Relaxed structures from a DFT study of Sn(NMe2)4 adsorbed on amorphous HfO2 with 6.7 OH per nm²

They can include metastable forms and reference structures, such as a clean host or a free molecule. Learned potentials proposed many of the starting structures, and made any amorphous part.

A slab (C8H38Hf28N4O63Sn), relaxed in r2SCAN+rVV10 with the first 49 atoms held:
142
Lattice="11.0452 0 0 -0.3012 10.8186 0 0 0 37" pbc="T T F"
H 3.936 6.808 5
O 4.146 7.473 5.655
H 0.503 1.544 6.021
H 2.618 3.776 6.006
O 1.034 0.885 6.479
O 1.971 3.436 6.627
H 6.892 8.544 6.691
O 1.544 9.102 6.869
O 9.528 8.735 7.066
Hf 3.057 7.979 7.209
H 4.377 10.627 7.22
O 2.018 6.307 7.3
O 4.565 9.685 7.311
O 6.901 8.257 7.61
Hf -0.088 9.996 7.559
O 10.165 4.413 7.75
Hf 2.333 1.742 7.914
O 4.261 1.958 7.916
Hf 1.026 4.792 7.981
H 6.879 6.044 7.958
O 9.872 0.572 8.287
O 6.962 5.309 8.578
O 7.571 2.533 8.751
Hf 8.725 8.243 8.782
O 1.72 0.124 8.932
Hf 5.617 9.168 9.042
O 1.548 3.061 9.13
Hf 8.717 4.309 9.109
O 3.958 7.954 9.117
Hf 5.618 2.347 9.356
O 9.403 6.454 9.389
O 10.53 9.066 9.431
O 5.564 0.263 9.567
Hf 8.797 1.012 9.78
O 7.66 9.826 9.836
O 0.983 5.385 9.872
O 5.046 4.194 9.951
O 6.887 7.56 9.973
O 9.74 2.813 10.215
Hf 6.206 5.764 10.69
O 1.466 8.172 10.661
Hf 0.733 10.249 10.7
Hf -0.152 6.857 10.828
Hf 0.517 3.438 10.92
O 7.726 4.499 10.956
O 4.279 2.079 11.061
O 6.846 1.814 11.203
Hf 3.387 7.977 11.179
O 5.192 9.052 11.168
O 9.95 0.164 11.261
O 0.977 1.472 11.335
O 4.186 6.123 11.327
Hf 5.171 0.306 11.64
O 10.281 5.039 11.569
O 2.795 10.187 11.561
Hf 4.027 4.008 11.79
O 9.398 8.115 11.795
Hf 7.377 8.667 11.769
O 2.081 3.86 12.128
O 6.79 6.84 12.486
O 6.711 10.449 12.501
Hf 7.5 3.138 12.586
O 5.796 4.252 12.597
O 0.452 9.917 12.723
O 0.404 6.873 12.897
Hf 10.763 1.059 12.972
O 10.949 3.16 13.181
O 8.847 1.725 13.293
O 3.034 8.127 13.264
Hf 10.247 5.176 13.547
O 4.481 0.074 13.553
Hf 10.175 8.599 13.73
Hf 2.256 10.068 13.738
O 8.303 4.705 13.797
H 5.816 4.846 13.881
O 3.22 5.212 13.875
O 7.903 8.738 13.913
O 6.534 1.876 14.037
O 1.519 1.242 14.064
O 3.873 2.869 14.14
Hf 1.824 3.295 14.098
Hf 7.891 0.141 14.165
Hf 7.458 6.639 14.443
Hf 1.983 6.797 14.45
O 9.606 10.515 14.382
O 9.496 6.855 14.555
O 0.757 5.035 14.802
O 5.875 5.281 14.817
O 0.991 8.631 14.851
Hf 4.889 1.403 15.031
H 5.989 8.637 15.602
O 3.288 0.07 15.669
Hf 4.105 4.763 15.67
O 6.532 0.004 15.79
O 6.129 7.695 15.761
O 2.997 6.39 16.144
H 2.575 0.377 16.237
O 2.356 3.562 16.175
H 7.11 4.114 16.386
H 1.673 4.16 16.506
H 8.571 9.193 16.517
O 4.951 2.846 16.559
H 8.858 4.087 16.583
H 6.345 10.271 16.608
N 8.003 5.999 16.746
H 10.117 5.865 16.781
H 4.248 9.404 16.831
C 7.929 4.542 16.952
H 5.604 3.024 17.239
H 9.502 7.457 17.173
C 9.312 6.396 17.299
H 8.387 10.713 17.395
O 5.216 5.382 17.468
H 3.808 7.214 17.452
C 8.368 9.618 17.503
Sn 6.453 7.134 17.799
H 2.79 9.243 17.791
C 3.881 9.17 17.823
H 7.835 4.286 18.017
N 7.07 9.183 17.997
H 4.637 5.279 18.23
N 4.276 7.804 18.177
H 9.208 9.358 18.167
H 9.376 6.148 18.367
H 4.272 9.894 18.537
H 6.784 0.077 19.083
C 6.787 9.853 19.26
C 3.725 7.435 19.489
H 2.638 7.561 19.491
H 3.96 6.402 19.74
N 6.844 6.534 19.749
H 5.66 4.785 19.805
H 5.984 9.351 19.801
H 8.417 7.92 19.897
H 7.655 9.884 19.933
H 4.161 8.062 20.267
C 6.412 5.317 20.387
H 7.247 4.609 20.537
C 7.957 7.112 20.465
H 8.745 6.366 20.663
H 5.982 5.51 21.385
H 7.654 7.523 21.443

A slab (C8H38Hf28N4O63Sn), relaxed in r2SCAN+rVV10 with the first 49 atoms held:
142
Lattice="11.0452 0 0 -0.3012 10.8186 0 0 0 37" pbc="T T F"
H 3.936 6.808 5
O 4.146 7.473 5.655
H 0.503 1.544 6.021
H 2.618 3.776 6.006
O 1.034 0.885 6.479
O 1.971 3.436 6.627
H 6.892 8.544 6.691
O 1.544 9.102 6.869
O 9.528 8.735 7.066
Hf 3.057 7.979 7.209
H 4.377 10.627 7.22
O 2.018 6.307 7.3
O 4.565 9.685 7.311
O 6.901 8.257 7.61
Hf -0.088 9.996 7.559
O 10.165 4.413 7.75
Hf 2.333 1.742 7.914
O 4.261 1.958 7.916
Hf 1.026 4.792 7.981
H 6.879 6.044 7.958
O 9.872 0.572 8.287
O 6.962 5.309 8.578
O 7.571 2.533 8.751
Hf 8.725 8.243 8.782
O 1.72 0.124 8.932
Hf 5.617 9.168 9.042
O 1.548 3.061 9.13
Hf 8.717 4.309 9.109
O 3.958 7.954 9.117
Hf 5.618 2.347 9.356
O 9.403 6.454 9.389
O 10.53 9.066 9.431
O 5.564 0.263 9.567
Hf 8.797 1.012 9.78
O 7.66 9.826 9.836
O 0.983 5.385 9.872
O 5.046 4.194 9.951
O 6.887 7.56 9.973
O 9.74 2.813 10.215
Hf 6.206 5.764 10.69
O 1.466 8.172 10.661
Hf 0.733 10.249 10.7
Hf -0.152 6.857 10.828
Hf 0.517 3.438 10.92
O 7.726 4.499 10.956
O 4.279 2.079 11.061
O 6.846 1.814 11.203
Hf 3.387 7.977 11.179
O 5.192 9.052 11.168
O 9.97 0.183 11.26
O 1.006 1.495 11.363
O 4.18 6.138 11.353
Hf 5.155 0.307 11.649
O 10.282 5.048 11.604
O 2.785 10.189 11.577
Hf 4.039 3.949 11.804
O 9.413 8.11 11.814
Hf 7.383 8.691 11.751
O 2.06 4.079 12.133
O 6.778 6.883 12.457
O 6.708 10.467 12.483
Hf 7.447 3.168 12.591
O 5.795 4.358 12.61
O 0.441 9.915 12.732
O 0.41 6.856 12.932
Hf 10.761 1.067 12.996
O -0.054 3.156 13.183
O 8.836 1.767 13.309
O 3.014 8.097 13.261
O 4.482 0.058 13.565
O 3.832 2.733 13.608
Hf 10.271 5.154 13.593
O 8.3 4.73 13.848
Hf 10.16 8.617 13.757
Hf 2.254 10.08 13.752
O 7.899 8.742 13.883
O 6.48 1.916 13.996
Hf 1.888 3.324 14.049
H 5.614 5.138 13.995
O 1.519 1.22 14.099
Hf 7.842 0.186 14.151
O 3.23 5.154 14.242
Hf 7.497 6.668 14.365
Hf 1.944 6.807 14.41
O 9.572 10.527 14.387
O 9.529 6.847 14.631
Hf 4.735 1.566 14.927
O 0.789 4.977 14.851
O 5.77 5.595 14.88
O 0.988 8.639 14.862
O 3.347 0.04 15.707
O 6.457 0.127 15.728
O 2.892 3.088 15.966
H 6.318 3.364 16.137
Hf 4.146 4.97 16.065
H 5.935 10.102 16.14
O 5.379 3.171 16.234
O 2.909 6.697 16.235
H 2.606 0.287 16.269
O 7.16 7.343 16.281
H 7.893 7.774 16.726
H 2.417 2.864 16.77
H 3.134 7.374 17.021
H 6.077 6.544 17.128
O 5.328 5.976 17.469
H 4.231 9.853 17.467
H 5.46 8.616 17.822
H 1.412 5.461 17.938
H 1.429 3.703 18.087
H 2.011 9.553 18.063
C 4.543 9.089 18.186
N 3.328 4.65 18.287
N 3.478 8.088 18.307
H 3.542 2.542 18.531
C 1.875 4.631 18.474
H 1.406 8.01 18.646
C 2.234 8.716 18.734
H 7.252 5.634 18.835
H 4.989 3.483 18.888
C 3.901 3.48 18.977
H 4.769 9.583 19.142
Sn 4.248 6.38 19.271
H 7.856 7.241 19.275
H 1.609 4.678 19.535
C 7.329 6.347 19.654
H 2.266 9.098 19.763
H 3.621 3.468 20.038
N 6.031 6.663 20.198
H 7.972 5.907 20.431
H 1.333 6.945 20.439
N 3.204 6.189 21.047
H 6.634 8.496 21.064
C 1.823 6.51 21.308
C 6.115 7.56 21.327
H 1.241 5.619 21.599
H 5.12 7.816 21.694
H 4.833 5.226 21.955
H 1.725 7.231 22.137
C 3.794 5.486 22.163
H 6.673 7.107 22.161
H 3.247 4.557 22.396
H 3.782 6.098 23.079

A slab (C8H38Hf28N4O63Sn), relaxed in r2SCAN+rVV10 with the first 49 atoms held:
142
Lattice="11.0452 0 0 -0.3012 10.8186 0 0 0 37" pbc="T T F"
H 3.936 6.808 5
O 4.146 7.473 5.655
H 0.503 1.544 6.021
H 2.618 3.776 6.006
O 1.034 0.885 6.479
O 1.971 3.436 6.627
H 6.892 8.544 6.691
O 1.544 9.102 6.869
O 9.528 8.735 7.066
Hf 3.057 7.979 7.209
H 4.377 10.627 7.22
O 2.018 6.307 7.3
O 4.565 9.685 7.311
O 6.901 8.257 7.61
Hf -0.088 9.996 7.559
O 10.165 4.413 7.75
Hf 2.333 1.742 7.914
O 4.261 1.958 7.916
Hf 1.026 4.792 7.981
H 6.879 6.044 7.958
O 9.872 0.572 8.287
O 6.962 5.309 8.578
O 7.571 2.533 8.751
Hf 8.725 8.243 8.782
O 1.72 0.124 8.932
Hf 5.617 9.168 9.042
O 1.548 3.061 9.13
Hf 8.717 4.309 9.109
O 3.958 7.954 9.117
Hf 5.618 2.347 9.356
O 9.403 6.454 9.389
O 10.53 9.066 9.431
O 5.564 0.263 9.567
Hf 8.797 1.012 9.78
O 7.66 9.826 9.836
O 0.983 5.385 9.872
O 5.046 4.194 9.951
O 6.887 7.56 9.973
O 9.74 2.813 10.215
Hf 6.206 5.764 10.69
O 1.466 8.172 10.661
Hf 0.733 10.249 10.7
Hf -0.152 6.857 10.828
Hf 0.517 3.438 10.92
O 7.726 4.499 10.956
O 4.279 2.079 11.061
O 6.846 1.814 11.203
Hf 3.387 7.977 11.179
O 5.192 9.052 11.168
O 9.956 0.166 11.258
O 0.981 1.476 11.338
O 4.186 6.126 11.328
Hf 5.165 0.304 11.635
O 10.282 5.04 11.573
O 2.796 10.19 11.56
Hf 4.03 4.001 11.798
O 9.397 8.118 11.793
Hf 7.374 8.668 11.774
O 2.077 3.879 12.127
O 6.79 6.841 12.49
O 6.702 10.452 12.511
Hf 7.51 3.143 12.579
O 5.807 4.259 12.582
O 0.453 9.921 12.724
O 0.403 6.877 12.898
Hf 10.765 1.061 12.973
O 10.954 3.16 13.184
O 8.848 1.721 13.281
O 3.034 8.138 13.262
O 4.473 0.097 13.553
Hf 10.251 5.177 13.552
Hf 10.17 8.602 13.729
Hf 2.254 10.08 13.742
O 8.31 4.703 13.801
H 5.82 4.825 13.873
O 3.221 5.23 13.877
O 7.908 8.74 13.912
O 1.523 1.248 14.068
O 6.551 1.911 14.063
O 3.882 2.878 14.082
Hf 1.834 3.302 14.091
Hf 7.893 0.141 14.169
Hf 1.979 6.813 14.438
O 9.608 10.519 14.384
Hf 7.454 6.631 14.45
O 9.493 6.856 14.553
O 0.765 5.035 14.806
O 5.885 5.243 14.814
O 0.99 8.642 14.85
Hf 4.898 1.424 15.012
H 5.944 8.623 15.569
O 3.297 0.08 15.677
Hf 4.099 4.81 15.68
O 6.106 7.687 15.743
O 6.209 10.806 15.762
O 3.009 6.431 16.128
H 2.572 0.352 16.247
O 2.374 3.566 16.185
H 7.116 4.096 16.434
H 1.68 4.157 16.508
H 8.533 9.208 16.496
O 4.891 2.822 16.622
H 8.859 4.103 16.607
H 6.321 10.264 16.59
N 7.99 6.014 16.749
H 10.105 5.897 16.783
H 4.255 9.48 16.938
C 7.933 4.561 16.978
H 9.478 7.488 17.157
H 4.266 2.66 17.336
C 9.297 6.428 17.296
H 3.787 7.222 17.421
H 8.352 10.73 17.374
O 5.166 5.403 17.484
C 8.332 9.634 17.482
H 5.701 4.624 17.68
Sn 6.409 7.151 17.802
H 2.761 9.224 17.823
C 3.852 9.166 17.892
N 7.035 9.201 17.977
H 7.867 4.32 18.052
H 9.172 9.374 18.144
N 4.25 7.784 18.17
H 9.364 6.192 18.365
H 4.199 9.84 18.675
H 6.762 0.084 19.091
C 6.767 9.858 19.252
H 3.824 6.248 19.534
C 3.695 7.323 19.452
H 2.628 7.561 19.499
N 6.825 6.561 19.742
H 5.974 9.348 19.801
H 5.491 4.94 19.852
H 8.441 7.896 19.873
H 7.646 9.88 19.912
H 4.211 7.804 20.283
C 6.317 5.386 20.405
C 7.963 7.101 20.445
H 7.093 4.611 20.531
H 8.731 6.331 20.638
H 5.944 5.624 21.416
H 7.681 7.52 21.425

A slab (C8H38Hf28N4O63Sn), relaxed in r2SCAN+rVV10 with the first 49 atoms held:
142
Lattice="11.0452 0 0 -0.3012 10.8186 0 0 0 37" pbc="T T F"
H 3.936 6.808 5
O 4.146 7.473 5.655
H 0.503 1.544 6.021
H 2.618 3.776 6.006
O 1.034 0.885 6.479
O 1.971 3.436 6.627
H 6.892 8.544 6.691
O 1.544 9.102 6.869
O 9.528 8.735 7.066
Hf 3.057 7.979 7.209
H 4.377 10.627 7.22
O 2.018 6.307 7.3
O 4.565 9.685 7.311
O 6.901 8.257 7.61
Hf -0.088 9.996 7.559
O 10.165 4.413 7.75
Hf 2.333 1.742 7.914
O 4.261 1.958 7.916
Hf 1.026 4.792 7.981
H 6.879 6.044 7.958
O 9.872 0.572 8.287
O 6.962 5.309 8.578
O 7.571 2.533 8.751
Hf 8.725 8.243 8.782
O 1.72 0.124 8.932
Hf 5.617 9.168 9.042
O 1.548 3.061 9.13
Hf 8.717 4.309 9.109
O 3.958 7.954 9.117
Hf 5.618 2.347 9.356
O 9.403 6.454 9.389
O 10.53 9.066 9.431
O 5.564 0.263 9.567
Hf 8.797 1.012 9.78
O 7.66 9.826 9.836
O 0.983 5.385 9.872
O 5.046 4.194 9.951
O 6.887 7.56 9.973
O 9.74 2.813 10.215
Hf 6.206 5.764 10.69
O 1.466 8.172 10.661
Hf 0.733 10.249 10.7
Hf -0.152 6.857 10.828
Hf 0.517 3.438 10.92
O 7.726 4.499 10.956
O 4.279 2.079 11.061
O 6.846 1.814 11.203
Hf 3.387 7.977 11.179
O 5.192 9.052 11.168
O 9.969 0.183 11.261
O 1.006 1.495 11.363
O 4.18 6.138 11.353
Hf 5.155 0.307 11.649
O 10.282 5.048 11.605
O 2.785 10.188 11.576
Hf 4.039 3.949 11.804
O 9.414 8.109 11.814
Hf 7.383 8.692 11.751
O 2.06 4.079 12.133
O 6.778 6.883 12.456
O 6.708 10.467 12.483
Hf 7.448 3.168 12.591
O 5.795 4.358 12.609
O 0.441 9.915 12.733
O 0.412 6.856 12.933
Hf 10.762 1.067 12.996
O -0.053 3.156 13.184
O 8.836 1.767 13.31
O 3.014 8.097 13.262
O 4.481 0.057 13.565
O 3.833 2.734 13.61
Hf 10.273 5.154 13.594
O 8.301 4.73 13.847
Hf 10.161 8.617 13.758
Hf 2.254 10.079 13.752
O 7.9 8.742 13.881
O 6.48 1.915 13.996
H 5.615 5.138 13.99
O 1.52 1.22 14.099
Hf 1.889 3.324 14.05
Hf 7.842 0.185 14.151
O 3.231 5.156 14.244
Hf 7.498 6.668 14.362
Hf 1.946 6.807 14.414
O 9.573 10.527 14.387
O 9.53 6.847 14.631
Hf 4.736 1.563 14.927
O 0.79 4.978 14.853
O 5.772 5.594 14.876
O 0.988 8.639 14.864
O 3.348 0.036 15.706
O 6.456 0.126 15.728
O 2.89 3.091 15.969
H 6.32 3.359 16.136
Hf 4.151 4.966 16.064
H 5.933 10.103 16.143
O 5.381 3.167 16.233
O 2.917 6.696 16.24
H 2.611 0.272 16.278
O 7.161 7.349 16.275
H 7.893 7.775 16.726
H 2.414 2.868 16.773
H 3.127 7.35 17.044
H 6.097 6.536 17.113
O 5.355 5.958 17.458
H 4.181 9.821 17.471
H 5.444 8.611 17.792
H 1.454 5.515 17.97
H 1.426 3.756 18.088
C 4.532 9.069 18.184
H 1.978 9.477 18.168
N 3.35 4.648 18.292
N 3.492 8.048 18.351
H 3.505 2.534 18.526
C 1.898 4.665 18.489
H 7.328 5.656 18.75
H 1.442 7.926 18.802
C 2.257 8.652 18.835
H 4.982 3.431 18.87
C 3.896 3.46 18.97
H 4.783 9.574 19.128
Sn 4.327 6.352 19.278
H 8.001 7.215 19.256
H 1.64 4.699 19.552
C 7.426 6.335 19.595
H 2.335 9.048 19.856
H 3.626 3.452 20.034
N 6.137 6.703 20.125
H 8.036 5.836 20.364
H 1.47 6.872 20.619
N 3.374 6.11 21.098
H 6.789 8.479 21.061
C 6.243 7.549 21.29
C 2.006 6.403 21.442
H 1.446 5.494 21.723
H 5.254 7.82 21.664
H 5.068 5.157 21.891
H 6.785 7.052 22.11
C 4.039 5.396 22.164
H 1.946 7.086 22.305
H 3.521 4.452 22.409
H 4.07 5.99 23.091

A slab (C8H38Hf28N4O63Sn), relaxed in r2SCAN+rVV10 with the first 49 atoms held:
142
Lattice="11.0452 0 0 -0.3012 10.8186 0 0 0 37" pbc="T T F"
H 3.936 6.808 5
O 4.146 7.473 5.655
H 0.503 1.544 6.021
H 2.618 3.776 6.006
O 1.034 0.885 6.479
O 1.971 3.436 6.627
H 6.892 8.544 6.691
O 1.544 9.102 6.869
O 9.528 8.735 7.066
Hf 3.057 7.979 7.209
H 4.377 10.627 7.22
O 2.018 6.307 7.3
O 4.565 9.685 7.311
O 6.901 8.257 7.61
Hf -0.088 9.996 7.559
O 10.165 4.413 7.75
Hf 2.333 1.742 7.914
O 4.261 1.958 7.916
Hf 1.026 4.792 7.981
H 6.879 6.044 7.958
O 9.872 0.572 8.287
O 6.962 5.309 8.578
O 7.571 2.533 8.751
Hf 8.725 8.243 8.782
O 1.72 0.124 8.932
Hf 5.617 9.168 9.042
O 1.548 3.061 9.13
Hf 8.717 4.309 9.109
O 3.958 7.954 9.117
Hf 5.618 2.347 9.356
O 9.403 6.454 9.389
O 10.53 9.066 9.431
O 5.564 0.263 9.567
Hf 8.797 1.012 9.78
O 7.66 9.826 9.836
O 0.983 5.385 9.872
O 5.046 4.194 9.951
O 6.887 7.56 9.973
O 9.74 2.813 10.215
Hf 6.206 5.764 10.69
O 1.466 8.172 10.661
Hf 0.733 10.249 10.7
Hf -0.152 6.857 10.828
Hf 0.517 3.438 10.92
O 7.726 4.499 10.956
O 4.279 2.079 11.061
O 6.846 1.814 11.203
Hf 3.387 7.977 11.179
O 5.192 9.052 11.168
O 9.949 0.159 11.254
O 0.968 1.47 11.331
O 4.173 6.111 11.328
O 2.803 10.163 11.549
O 10.295 5.03 11.594
Hf 5.184 0.308 11.667
Hf 3.999 4.018 11.72
O 9.402 8.082 11.786
Hf 7.379 8.722 11.753
O 2.094 3.777 12.188
O 6.738 6.881 12.463
O 6.699 10.463 12.527
Hf 7.448 3.091 12.629
O 5.71 4.18 12.648
O 0.445 9.885 12.712
O 0.391 6.848 12.908
Hf 10.773 1.063 12.977
O 3.018 8.089 13.236
O 8.851 1.735 13.268
O -0.084 3.156 13.254
O 4.371 0.24 13.532
Hf 10.207 5.132 13.58
Hf 10.159 8.572 13.736
Hf 2.242 10.085 13.715
O 8.25 4.674 13.833
H 5.727 4.951 13.882
O 7.951 8.746 13.851
O 3.177 5.11 13.997
O 1.538 1.215 14.076
O 6.532 1.811 14.11
Hf 7.931 0.146 14.245
Hf 1.846 3.32 14.225
Hf 7.413 6.72 14.366
Hf 1.931 6.788 14.367
O 9.653 10.498 14.35
O 9.45 6.817 14.621
O 3.824 2.758 14.689
O 0.725 5.057 14.833
O 5.818 5.407 14.797
O 0.969 8.572 14.855
Hf 4.94 1.163 15.247
O 6.065 10.368 15.477
H 6.465 3.212 15.555
H 6.046 9.4 15.671
O 3.03 10.538 15.661
H 9.263 2.948 15.83
Hf 4.197 4.617 15.789
H 10.425 1.608 15.922
O 6.585 7.702 15.94
O 3.051 6.479 16.11
O 5.848 2.994 16.272
O 2.292 3.684 16.344
C 9.587 2.096 16.432
H 7.787 4.638 16.441
H 2.413 10.466 16.394
H 5.983 7.184 16.493
N 8.477 1.127 16.569
H 9.58 10.377 16.646
H 1.66 4.309 16.715
H 3.216 6.881 16.966
H 7.947 9.914 17.155
C 8.7 10.704 17.203
H 9.966 2.47 17.393
C 8.035 4.886 17.475
H 9.132 4.858 17.571
O 4.812 5.281 17.578
H 4.095 9.777 17.619
N 5.149 0.934 17.654
H 7.719 5.922 17.653
H 3.06 1.299 17.851
Sn 7.008 2.002 17.912
H 5.825 9.89 17.914
H 5.571 4.825 17.99
H 4.067 2.724 18.075
C 4.867 10.357 18.131
H 9.285 0.017 18.248
C 4.011 1.651 18.266
N 7.361 3.99 18.402
H 4.689 10.294 19.207
H 3.97 1.506 19.352
H 9.529 1.819 19.474
N 7.531 1.195 19.737
C 7.688 4.337 19.773
H 8.77 4.33 19.977
H 7.323 5.35 19.986
C 8.871 1.401 20.239
H 5.584 0.902 20.481
H 7.205 3.653 20.471
H 9.323 0.455 20.579
C 6.619 0.892 20.814
H 8.891 2.094 21.095
H 6.516 10.718 21.249
H 6.701 1.624 21.636
